Relaxed structures from a DFT study of a regular Si-O bond near the interface of nitrided SiO2 on Si(001)

They can include metastable forms and reference structures, such as a clean host or a free molecule. Learned potentials proposed many of the starting structures, and made any amorphous part.

A reaction's end (H7N9O79Si169), relaxed in r2SCAN:
264
Lattice="12.1738 0 0 0 12.1738 0 0.1774 0.0424 29.7856" pbc="T T T"
O 0.746 5.766 0.132
O 4.862 9.846 0.169
O 7.215 2.591 0.308
Si 10.698 11.72 0.337
Si 1.615 0.287 0.371
Si 8.765 3.046 0.558
O 1.289 3.408 0.642
Si 4.033 5.381 0.553
Si 10.766 7.877 0.597
Si 6.359 10.363 0.613
Si 5.782 1.912 0.667
Si 8.487 6.993 0.731
Si 3.415 9.278 0.722
Si 0.074 6.338 1.559
Si 9.792 1.258 1.737
Si 1.412 2.207 1.75
Si 10.943 9.872 1.811
Si 4.854 3.662 1.904
Si 8.611 4.962 1.888
Si 3.755 7.29 1.874
Si 7.347 8.642 1.906
Si 6.104 0.035 2.004
Si 2.419 10.935 1.969
Si 11.643 1.841 3.103
Si 10.559 5.439 3.092
Si 1.838 6.754 3.124
Si 8.026 0.616 3.22
Si 6.737 4.322 3.199
Si 5.555 7.918 3.244
Si 9.165 9.284 3.248
Si 0.594 10.301 3.248
Si 3.079 2.97 3.253
Si 4.24 11.641 3.302
Si 9.855 7.327 4.448
Si 0.034 0.025 4.533
Si 7.377 2.474 4.536
Si 11.054 3.648 4.525
Si 2.428 4.883 4.488
Si 6.146 6.105 4.602
Si 1.251 8.505 4.588
Si 4.897 9.759 4.572
Si 3.7 1.246 4.691
Si 8.577 11.027 4.662
Si 9.206 3.08 5.893
Si 0.66 4.278 5.915
Si 4.268 5.489 5.884
Si 8.024 6.722 5.871
Si 11.6 7.918 5.922
Si 3.085 9.134 5.93
Si 6.722 10.379 5.942
Si 1.835 0.621 5.956
Si 5.572 1.861 5.952
Si 10.428 11.613 5.963
Si 6.138 0.023 7.31
Si 9.802 1.268 7.289
Si 1.259 2.47 7.295
Si 4.914 3.691 7.279
Si 8.599 4.909 7.265
Si 0.044 6.101 7.281
Si 3.69 7.302 7.28
Si 7.373 8.534 7.258
Si 11.018 9.753 7.289
Si 2.47 10.957 7.29
Si 7.981 0.629 8.64
Si 3.091 3.071 8.649
Si 6.75 4.315 8.624
Si 5.535 7.915 8.62
Si 9.181 9.151 8.639
Si 4.298 11.581 8.644
Si 11.616 1.87 8.659
Si 10.405 5.516 8.651
Si 1.868 6.708 8.652
Si 0.667 10.338 8.661
Si 12.232 0.014 9.982
Si 3.681 1.233 9.992
Si 7.364 2.47 9.964
Si 11.027 3.705 10.008
Si 2.504 4.903 10.028
Si 6.148 6.124 10.024
Si 9.785 7.336 10.022
Si 1.258 8.515 10.039
Si 4.899 9.736 9.989
Si 8.575 10.97 10
Si 5.526 1.856 11.299
Si 9.188 3.096 11.324
Si 6.728 10.347 11.334
Si 10.42 11.571 11.337
Si 1.868 0.606 11.366
Si 0.678 4.289 11.383
Si 4.324 5.545 11.407
Si 7.969 6.723 11.401
Si 11.597 7.933 11.408
Si 3.084 9.129 11.394
Si 9.835 1.263 12.623
Si 6.079 12.186 12.635
Si 1.307 2.446 12.715
Si 4.983 3.679 12.681
Si 8.584 4.875 12.746
Si 7.337 8.556 12.748
Si 12.214 6.095 12.757
Si 3.708 7.361 12.83
Si 10.994 9.78 12.763
Si 2.421 10.943 12.75
Si 7.956 0.664 13.856
Si 11.644 1.819 14.043
Si 3.185 3.058 14.018
Si 4.268 11.561 14.04
Si 6.768 4.254 14.114
Si 10.413 5.421 14.127
Si 1.824 6.736 14.147
Si 9.156 9.186 14.102
Si 5.564 7.982 14.2
Si 0.609 10.359 14.195
Si 8.523 11.136 15.31
Si 3.754 1.233 15.382
Si 7.406 2.364 15.364
Si 2.52 4.844 15.369
Si 9.784 7.292 15.378
Si 12.184 0.054 15.531
Si 11.04 3.572 15.492
Si 6.161 6.05 15.499
Si 1.177 8.526 15.598
Si 4.956 9.887 15.556
Si 5.752 1.288 16.629
Si 1.863 0.922 16.739
Si 9.363 2.417 16.676
Si 0.876 3.872 16.711
Si 4.168 5.821 16.729
Si 7.927 6.976 16.729
Si 6.615 11.229 16.702
Si 10.111 12.181 16.695
Si 3.182 8.892 16.805
Si 11.376 8.072 16.887
H 10.788 9.44 16.946
O 3.706 7.359 17.033
O 7.245 8.491 17.021
O 1.388 2.409 17.283
H 5.577 1.85 17.994
O 0.719 4.892 17.972
O 2.331 12.155 18.004
O 9.02 3.219 18.112
O 4.229 5.163 18.226
N 9.959 11.346 18.245
N 3.002 9.489 18.447
O 0.413 10.482 18.377
N 7.18 10.805 18.365
Si 7.036 9.101 18.527
Si 1.951 10.801 18.817
Si 8.409 6.687 19.025
O 5.561 8.726 19.036
Si 8.472 11.668 19.102
Si 11.193 7.467 19.242
Si 11.198 10.582 19.208
O 8.193 1.095 19.294
O 8.134 8.282 19.418
Si 8.38 2.699 19.512
Si 0.838 5.224 19.549
O 7.141 5.845 19.554
Si 4.061 8.736 19.611
Si 3.806 5.588 19.74
N 9.949 6.206 19.678
O 0.429 6.793 19.734
O 6.903 3.289 19.888
O 3.702 7.191 19.95
O 2.339 4.974 20.087
N 10.97 9.021 20.051
O 11.88 4.344 20.303
O 1.956 11.044 20.414
O 11.342 11.706 20.391
Si 6.544 4.731 20.551
O 8.766 11.154 20.617
Si 10.361 4.8 20.707
O 4.945 4.924 20.686
N 9.392 3.299 20.801
O 4.023 9.617 20.975
Si 10.095 11.676 21.428
Si 2.905 10.585 21.641
Si 10.738 9.013 21.789
O 7.338 4.985 21.944
H 6.957 9.93 21.877
H 6.358 9.521 22.034
O 9.831 0.898 22.099
O 9.429 8.185 22.244
Si 9.309 2.4 22.315
O 10.479 5.343 22.253
O 3.473 11.948 22.294
O 10.489 10.495 22.431
O 12.04 8.466 22.587
O 2.154 9.724 22.77
O 7.846 2.234 23.035
O 5.84 0.516 23.076
O 10.379 3.01 23.346
Si 7.05 5.637 23.395
Si 10.986 4.49 23.539
O 5.451 5.529 23.479
Si 4.304 0.322 23.553
O 0.421 4.442 23.608
O 7.444 7.199 23.556
Si 0.942 9.106 23.618
Si 8.754 8.151 23.729
Si 6.984 1.223 23.985
O 2.897 5.237 24.003
O 3.849 1.774 24.153
O 8.415 9.63 24.326
O 7.792 4.761 24.541
O 7.911 0.057 24.562
Si 4.369 5.428 24.642
O 1.43 7.911 24.59
O 0.357 10.267 24.567
Si 1.571 4.641 24.715
H 9.68 7.506 24.653
O 4.156 11.397 24.736
O 10.374 5.033 24.928
O 10.287 11.461 25.094
O 6.183 1.951 25.236
Si 8.736 10.989 25.16
Si 4.625 2.455 25.436
O 1.874 3.293 25.547
O 4.66 4.078 25.492
O 4.505 6.787 25.509
Si 8.973 4.629 25.648
Si 11.658 10.917 25.744
O 1.098 5.653 25.86
O 5.355 9.387 25.888
Si 0.895 7.227 25.956
Si 4.355 10.652 26.14
O 11.497 7.441 26.221
O 9.053 3.13 26.254
Si 5.256 7.862 26.465
O 0.358 12.048 26.493
O 2.973 10.005 26.709
O 8.361 10.761 26.713
O 6.732 7.353 26.798
N 3.769 2.041 26.896
O 8.703 5.639 26.859
O 11.249 9.88 26.908
Si 2.286 2.93 27.075
O 1.69 7.782 27.234
O 9.208 8.187 27.248
O 4.851 11.744 27.248
Si 10.806 8.399 27.318
O 10.795 1.481 27.48
Si 8.14 7.002 27.487
Si 9.393 2.26 27.587
O 1.15 2.02 27.737
Si 2.86 8.743 27.732
Si 12.243 0.84 27.765
H 7.263 1.342 27.785
O 4.29 7.962 27.767
N 8.229 1.045 27.856
Si 4.207 0.843 28.046
O 2.337 4.243 28.05
Si 8.439 11.546 28.127
O 9.537 3.309 28.834
O 11.338 8.084 28.798
O 9.86 11.326 28.902
O 2.945 0.41 28.971
O 5.345 1.478 29.008
O 7.292 10.85 29.03
O 7.929 6.792 29.061
H 5.118 5.622 29.178
O 2.554 9.195 29.24
N 0.211 0.104 29.348
Si 2.091 4.698 29.605

A reaction's end (H7N9O79Si169), relaxed in r2SCAN:
264
Lattice="12.1738 0 0 0 12.1738 0 0.1774 0.0424 29.7856" pbc="T T T"
O 0.748 5.769 0.129
O 4.859 9.848 0.172
O 7.216 2.591 0.305
Si 10.695 11.717 0.334
Si 1.613 0.287 0.366
Si 8.765 3.044 0.559
O 1.286 3.411 0.644
Si 4.034 5.381 0.55
Si 10.763 7.874 0.598
Si 6.358 10.362 0.612
Si 5.782 1.914 0.664
Si 8.482 6.997 0.738
Si 3.412 9.282 0.724
Si 0.075 6.336 1.557
Si 9.793 1.256 1.736
Si 1.412 2.206 1.746
Si 10.943 9.872 1.807
Si 4.855 3.663 1.901
Si 8.611 4.961 1.885
Si 3.755 7.29 1.871
Si 7.347 8.646 1.912
Si 6.105 0.036 2
Si 2.419 10.939 1.97
Si 11.644 1.839 3.101
Si 10.559 5.437 3.088
Si 1.839 6.753 3.121
Si 8.027 0.615 3.217
Si 3.08 2.968 3.249
Si 6.738 4.321 3.197
Si 5.553 7.917 3.243
Si 9.167 9.285 3.247
Si 0.594 10.301 3.245
Si 4.242 11.642 3.299
Si 9.857 7.325 4.444
Si 0.035 0.024 4.53
Si 7.379 2.473 4.533
Si 11.055 3.647 4.521
Si 2.43 4.882 4.483
Si 6.147 6.104 4.598
Si 1.252 8.505 4.584
Si 4.897 9.76 4.568
Si 3.702 1.246 4.688
Si 8.579 11.027 4.66
Si 5.575 1.86 5.949
Si 9.207 3.078 5.889
Si 0.662 4.277 5.91
Si 4.27 5.487 5.879
Si 8.026 6.721 5.866
Si 11.602 7.916 5.916
Si 3.086 9.133 5.926
Si 6.723 10.379 5.938
Si 1.838 0.619 5.952
Si 10.43 11.613 5.96
Si 6.141 0.022 7.305
Si 9.804 1.267 7.285
Si 1.262 2.468 7.289
Si 4.917 3.69 7.275
Si 8.601 4.907 7.259
Si 0.046 6.1 7.275
Si 3.693 7.301 7.274
Si 7.374 8.533 7.252
Si 11.02 9.751 7.283
Si 2.472 10.956 7.284
Si 7.984 0.627 8.636
Si 3.093 3.069 8.643
Si 6.753 4.312 8.62
Si 10.408 5.514 8.643
Si 1.871 6.707 8.645
Si 5.539 7.913 8.614
Si 9.182 9.151 8.632
Si 4.301 11.578 8.637
Si 11.62 1.868 8.653
Si 0.669 10.335 8.653
Si 3.684 1.23 9.984
Si 7.368 2.467 9.96
Si 11.03 3.704 9.999
Si 2.506 4.902 10.02
Si 6.153 6.122 10.017
Si 9.785 7.335 10.012
Si 1.262 8.513 10.031
Si 4.904 9.734 9.982
Si 8.578 10.969 9.996
Si 0.061 12.184 9.973
Si 5.529 1.849 11.292
Si 9.195 3.095 11.316
Si 6.733 10.341 11.329
Si 10.425 11.572 11.331
Si 1.87 0.601 11.355
Si 0.681 4.288 11.374
Si 4.328 5.541 11.397
Si 7.974 6.72 11.395
Si 11.597 7.934 11.394
Si 3.089 9.126 11.386
Si 9.844 1.265 12.617
Si 6.085 12.18 12.63
Si 1.307 2.44 12.701
Si 4.986 3.674 12.668
Si 8.592 4.872 12.74
Si 12.208 6.097 12.743
Si 7.343 8.55 12.746
Si 2.43 10.941 12.741
Si 3.714 7.357 12.82
Si 10.999 9.779 12.752
Si 7.965 0.661 13.844
Si 11.651 1.826 14.042
Si 3.186 3.047 13.998
Si 4.277 11.552 14.038
Si 6.772 4.248 14.098
Si 10.417 5.422 14.127
Si 1.819 6.741 14.122
Si 9.165 9.184 14.094
Si 5.57 7.97 14.199
Si 0.616 10.361 14.181
Si 7.413 2.36 15.35
Si 2.489 4.834 15.323
Si 8.542 11.136 15.296
Si 3.766 1.229 15.371
Si 9.795 7.297 15.378
Si 12.198 0.056 15.519
Si 11.044 3.576 15.501
Si 6.158 6.027 15.494
Si 1.188 8.531 15.58
Si 4.969 9.878 15.558
Si 5.765 1.281 16.618
Si 1.879 0.919 16.727
Si 9.362 2.418 16.67
Si 0.886 3.87 16.72
Si 4.118 5.784 16.693
Si 7.939 6.966 16.727
Si 6.639 11.225 16.689
Si 10.13 12.182 16.685
Si 3.188 8.881 16.802
Si 11.4 8.079 16.876
H 10.809 9.444 16.935
O 3.685 7.335 17.009
O 7.25 8.477 17.037
O 1.401 2.402 17.273
H 5.593 1.842 17.985
O 0.769 4.873 17.998
O 2.355 12.153 17.992
O 9.005 3.224 18.103
O 4.056 5.072 18.172
H 5.985 6.364 18.245
H 5.65 7.017 18.241
N 9.995 11.345 18.234
N 7.233 10.81 18.342
N 3.007 9.481 18.446
O 0.434 10.488 18.365
Si 7.065 9.114 18.536
Si 1.97 10.804 18.808
Si 8.482 6.672 19.027
O 5.577 8.873 19.09
Si 8.513 11.663 19.092
Si 11.258 7.479 19.232
Si 11.227 10.589 19.204
O 8.245 1.086 19.288
O 8.123 8.248 19.433
Si 8.398 2.688 19.512
Si 0.877 5.227 19.572
O 7.377 5.694 19.649
Si 4.067 8.756 19.624
Si 3.812 5.572 19.706
N 10.032 6.223 19.659
O 0.494 6.807 19.725
O 6.903 3.202 19.932
O 3.763 7.184 19.888
N 11.003 9.027 20.045
O 2.362 4.987 20.158
O 11.915 4.356 20.331
O 1.969 11.053 20.404
O 11.362 11.715 20.387
Si 6.595 4.658 20.588
O 5.006 4.941 20.603
O 8.793 11.138 20.607
Si 10.39 4.81 20.704
N 9.411 3.309 20.792
O 3.998 9.593 21.011
Si 10.113 11.677 21.422
Si 2.888 10.587 21.65
Si 10.745 9.013 21.78
O 7.3 4.886 22.026
O 9.839 0.901 22.087
O 9.419 8.204 22.221
Si 9.315 2.403 22.308
O 10.467 5.354 22.252
O 3.465 11.947 22.3
O 10.515 10.498 22.426
O 12.027 8.443 22.596
O 2.117 9.742 22.774
O 7.853 2.228 23.031
O 5.837 0.517 23.072
O 10.374 3.017 23.347
Si 7.019 5.63 23.428
Si 10.963 4.503 23.545
O 5.416 5.582 23.487
O 7.453 7.187 23.529
Si 4.302 0.321 23.555
O 0.396 4.46 23.628
Si 0.924 9.094 23.625
Si 8.75 8.156 23.707
Si 6.982 1.226 23.98
O 2.872 5.248 24.016
O 3.843 1.773 24.151
O 8.387 9.635 24.299
O 7.902 0.059 24.566
O 7.729 4.777 24.609
H 9.684 7.529 24.635
O 1.432 7.9 24.59
O 0.337 10.242 24.585
Si 1.551 4.647 24.73
Si 4.343 5.443 24.654
O 4.162 11.396 24.737
O 10.328 5.048 24.922
O 10.274 11.446 25.091
O 6.179 1.958 25.228
Si 8.72 10.983 25.152
Si 4.622 2.459 25.43
O 1.863 3.294 25.55
O 4.651 4.082 25.481
O 4.475 6.787 25.543
Si 8.947 4.633 25.672
Si 11.643 10.91 25.753
O 1.084 5.654 25.884
O 5.354 9.384 25.896
Si 0.891 7.231 25.963
Si 4.358 10.653 26.143
O 11.493 7.456 26.216
O 9.045 3.128 26.259
Si 5.248 7.862 26.481
O 0.348 12.046 26.488
O 2.973 10.011 26.713
O 8.349 10.752 26.708
O 6.724 7.34 26.797
N 3.767 2.043 26.892
O 8.708 5.633 26.898
O 11.233 9.887 26.929
Si 2.282 2.928 27.074
O 1.688 7.791 27.237
O 9.199 8.187 27.245
O 4.855 11.748 27.247
Si 10.796 8.4 27.322
O 10.792 1.478 27.477
Si 8.131 7.004 27.498
Si 9.389 2.254 27.588
O 1.149 2.015 27.735
Si 2.857 8.753 27.74
Si 12.239 0.837 27.761
H 7.259 1.335 27.77
O 4.289 7.975 27.787
N 8.224 1.038 27.852
Si 4.207 0.846 28.044
O 2.337 4.239 28.05
Si 8.434 11.539 28.122
O 9.539 3.302 28.835
O 11.329 8.071 28.797
O 9.853 11.325 28.901
O 2.945 0.41 28.967
O 5.342 1.483 29.006
O 7.288 10.842 29.026
O 7.91 6.815 29.073
H 5.117 5.621 29.173
O 2.545 9.206 29.246
N 0.209 0.101 29.344
Si 2.091 4.698 29.605

A reaction's end (H7N9O79Si169), relaxed in r2SCAN:
264
Lattice="12.1738 0 0 0 12.1738 0 0.1774 0.0424 29.7856" pbc="T T T"
O 0.75 5.768 0.131
O 4.865 9.851 0.17
O 7.217 2.594 0.302
Si 10.701 11.722 0.336
Si 1.618 0.29 0.369
Si 8.766 3.048 0.555
O 1.294 3.41 0.639
Si 4.036 5.385 0.553
Si 10.772 7.882 0.596
Si 6.365 10.366 0.609
Si 5.784 1.914 0.663
Si 8.491 6.999 0.729
Si 3.42 9.282 0.726
Si 0.078 6.34 1.558
Si 9.793 1.26 1.735
Si 1.414 2.211 1.748
Si 10.946 9.877 1.811
Si 4.855 3.664 1.901
Si 8.612 4.965 1.883
Si 3.759 7.293 1.877
Si 7.35 8.646 1.906
Si 6.106 0.038 2.001
Si 2.421 10.939 1.969
Si 11.644 1.845 3.101
Si 10.559 5.444 3.09
Si 1.84 6.759 3.124
Si 8.027 0.621 3.219
Si 6.738 4.326 3.196
Si 5.558 7.922 3.245
Si 9.166 9.289 3.248
Si 0.596 10.307 3.249
Si 3.079 2.974 3.252
Si 4.242 11.646 3.3
Si 9.855 7.331 4.447
Si 0.033 0.031 4.532
Si 7.376 2.479 4.535
Si 11.053 3.653 4.523
Si 2.428 4.888 4.487
Si 6.147 6.108 4.601
Si 1.251 8.51 4.589
Si 4.897 9.765 4.571
Si 3.699 1.25 4.69
Si 8.576 11.032 4.662
Si 9.204 3.085 5.892
Si 0.659 4.284 5.914
Si 4.268 5.493 5.883
Si 8.024 6.727 5.87
Si 11.599 7.922 5.921
Si 3.085 9.14 5.93
Si 6.72 10.386 5.943
Si 1.834 0.627 5.956
Si 5.57 1.868 5.952
Si 10.426 11.619 5.963
Si 6.136 0.03 7.31
Si 9.799 1.274 7.289
Si 1.256 2.476 7.295
Si 4.91 3.697 7.282
Si 8.597 4.913 7.265
Si 12.215 6.106 7.281
Si 3.688 7.307 7.279
Si 7.37 8.539 7.256
Si 11.015 9.758 7.287
Si 2.468 10.964 7.29
Si 7.977 0.638 8.641
Si 6.747 4.321 8.625
Si 1.866 6.712 8.65
Si 5.532 7.922 8.62
Si 9.177 9.156 8.637
Si 4.295 11.59 8.645
Si 11.612 1.878 8.657
Si 3.085 3.078 8.652
Si 10.401 5.521 8.652
Si 0.663 10.345 8.659
Si 12.229 0.023 9.979
Si 3.68 1.242 9.996
Si 7.36 2.478 9.968
Si 11.02 3.71 10.01
Si 2.494 4.909 10.033
Si 6.143 6.131 10.023
Si 9.776 7.341 10.022
Si 1.253 8.52 10.033
Si 4.896 9.744 9.987
Si 8.571 10.977 9.997
Si 5.524 1.868 11.307
Si 9.183 3.104 11.33
Si 6.725 10.356 11.332
Si 10.416 11.582 11.331
Si 1.863 0.614 11.366
Si 0.665 4.295 11.39
Si 4.319 5.549 11.406
Si 7.96 6.73 11.405
Si 11.591 7.938 11.401
Si 3.076 9.136 11.387
Si 6.081 0.021 12.636
Si 9.829 1.267 12.623
Si 1.304 2.452 12.719
Si 4.984 3.693 12.693
Si 7.329 8.566 12.75
Si 10.991 9.788 12.748
Si 2.417 10.948 12.748
Si 8.575 4.883 12.755
Si 12.183 6.101 12.763
Si 3.697 7.367 12.82
Si 7.955 0.669 13.864
Si 11.638 1.825 14.041
Si 3.186 3.062 14.023
Si 4.265 11.569 14.033
Si 6.768 4.266 14.136
Si 1.809 6.734 14.128
Si 9.16 9.2 14.088
Si 10.38 5.449 14.155
Si 5.545 7.989 14.195
Si 0.6 10.366 14.187
Si 8.527 11.13 15.305
Si 3.766 1.234 15.385
Si 7.399 2.363 15.378
Si 2.496 4.85 15.363
Si 9.727 7.329 15.408
Si 12.177 0.059 15.53
Si 11.024 3.578 15.489
Si 6.166 6.082 15.51
Si 1.131 8.508 15.575
Si 4.941 9.894 15.551
Si 5.769 1.232 16.629
Si 1.866 0.922 16.724
Si 9.36 2.42 16.683
Si 0.858 3.866 16.707
Si 4.156 5.819 16.703
Si 6.641 11.153 16.718
Si 10.107 12.182 16.702
Si 7.869 7.07 16.795
Si 3.124 8.901 16.758
Si 11.355 8.062 16.903
O 3.749 7.391 17.035
H 10.792 9.438 16.99
O 1.386 2.406 17.271
O 7.159 8.501 17.285
H 5.583 1.799 17.992
O 0.7 4.873 17.977
H 5.272 8.053 17.987
O 2.339 12.156 17.994
O 9.038 3.231 18.119
O 4.221 5.19 18.216
N 9.956 11.366 18.257
N 2.914 9.463 18.424
O 0.388 10.519 18.363
N 7.188 10.837 18.369
O 5.386 8.524 18.838
Si 1.919 10.818 18.807
Si 7.089 9.172 18.946
Si 8.477 6.632 19.003
Si 8.463 11.699 19.108
Si 11.184 10.581 19.214
O 8.196 1.123 19.313
Si 11.218 7.439 19.258
O 8.371 8.21 19.407
Si 8.39 2.717 19.518
Si 0.837 5.176 19.557
O 7.154 5.885 19.573
Si 3.885 8.676 19.608
Si 3.779 5.541 19.741
N 10.007 6.133 19.659
O 0.454 6.753 19.752
O 6.915 3.321 19.876
O 3.57 7.142 19.974
O 2.339 4.878 20.077
N 11.021 9.008 20.062
O 11.909 4.285 20.332
H 6.733 9.503 20.352
O 1.968 11.039 20.407
O 11.352 11.699 20.401
Si 6.557 4.755 20.549
O 8.778 11.174 20.619
Si 10.391 4.765 20.716
O 4.953 4.942 20.678
N 9.4 3.288 20.815
O 4.028 9.592 20.924
Si 10.103 11.673 21.437
Si 2.923 10.578 21.627
Si 10.763 9.006 21.794
O 7.34 4.985 21.951
O 9.851 0.89 22.127
Si 9.317 2.389 22.326
O 10.499 5.333 22.253
O 9.461 8.171 22.256
O 3.513 11.928 22.276
O 10.501 10.486 22.434
O 12.065 8.465 22.6
O 2.188 9.704 22.755
O 7.848 2.231 23.036
O 5.86 0.49 23.091
O 10.378 3.008 23.362
Si 7.055 5.648 23.396
Si 10.994 4.485 23.547
O 5.456 5.541 23.479
O 7.447 7.212 23.544
Si 4.32 0.307 23.553
O 0.429 4.432 23.612
Si 0.97 9.107 23.622
Si 8.76 8.158 23.726
Si 6.997 1.22 23.993
O 2.904 5.238 24
O 3.86 1.761 24.144
O 8.407 9.643 24.303
O 7.797 4.777 24.545
O 7.938 0.072 24.58
Si 4.375 5.428 24.643
O 1.458 7.919 24.603
O 0.398 10.283 24.561
Si 1.581 4.637 24.714
H 9.667 7.521 24.674
O 4.143 11.386 24.734
O 10.381 5.038 24.932
O 10.306 11.441 25.084
O 6.187 1.947 25.238
Si 8.751 10.987 25.154
Si 4.629 2.45 25.431
O 1.887 3.291 25.545
O 4.666 4.072 25.482
O 4.51 6.78 25.521
Si 8.98 4.636 25.65
Si 11.682 10.916 25.738
O 1.109 5.651 25.857
O 5.356 9.385 25.884
Si 0.911 7.224 25.96
Si 4.353 10.646 26.14
O 11.513 7.44 26.221
O 9.053 3.134 26.253
Si 5.264 7.861 26.467
O 0.368 12.055 26.49
O 2.974 9.998 26.714
O 8.379 10.754 26.709
O 6.746 7.36 26.791
N 3.773 2.038 26.892
O 8.714 5.643 26.865
O 11.28 9.877 26.902
Si 2.293 2.931 27.075
O 1.706 7.767 27.244
O 9.225 8.192 27.245
O 4.851 11.742 27.243
Si 10.823 8.4 27.317
O 10.799 1.482 27.473
Si 8.152 7.01 27.485
Si 9.396 2.259 27.582
O 1.153 2.026 27.737
Si 2.87 8.737 27.74
Si 12.247 0.844 27.762
H 7.268 1.338 27.783
O 4.304 7.964 27.773
N 8.234 1.042 27.851
Si 4.21 0.841 28.043
O 2.346 4.245 28.048
Si 8.447 11.543 28.122
O 9.54 3.307 28.831
O 11.35 8.089 28.799
O 9.867 11.324 28.899
O 2.948 0.411 28.968
O 5.348 1.476 29.005
O 7.297 10.848 29.024
O 7.933 6.807 29.059
H 5.122 5.626 29.178
O 2.559 9.193 29.245
N 0.214 0.108 29.345
Si 2.096 4.701 29.604
